Relaxed crystal structures

Ag6Mo10O33 (P-1), relaxed in r2SCAN:
{"group": "P-1", "cell": {"a": 7.527, "b": 8.18, "c": 11.269, "alpha": 83.68, "beta": 77.36, "gamma": 74.75}, "sites": [["Ag", "2i", 0.1606, 0.478, 0.2098], ["Ag", "2i", 0.347, 0.0146, 0.2474], ["Ag", "2i", 0.494, 0.4472, 0.7621], ["Mo", "2i", 0.0678, 0.7647, 0.5074], ["Mo", "2i", 0.1505, 0.2041, 0.97], ["Mo", "2i", 0.182, -0.0007, 0.6842], ["Mo", "2i", 0.2904, 0.797, 0.9836], ["Mo", "2i", 0.4348, 0.2281, 0.4922], ["O", "1a", 0, 0, 0], ["O", "2i", 0.0302, 0.0115, 0.3764], ["O", "2i", 0.0373, 0.6201, 0.6264], ["O", "2i", 0.0993, 0.1713, 0.7742], ["O", "2i", 0.1054, 0.6686, 0.0218], ["O", "2i", 0.1787, 0.2122, 0.1181], ["O", "2i", 0.1778, 0.6512, 0.3814], ["O", "2i", 0.1864, 0.1756, 0.5188], ["O", "2i", 0.215, 0.8273, 0.7879], ["O", "2i", 0.2574, 0.3539, 0.8887], ["O", "2i", 0.2937, 0.8242, 0.5303], ["O", "2i", 0.327, 0.8006, 0.1301], ["O", "2i", 0.3484, 0.0065, 0.9208], ["O", "2i", 0.3915, 0.3826, 0.5917], ["O", "2i", 0.4049, 0.3306, 0.3531], ["O", "2i", 0.4432, 0.0148, 0.6216], ["O", "2i", 0.4839, 0.6509, 0.9147]]}
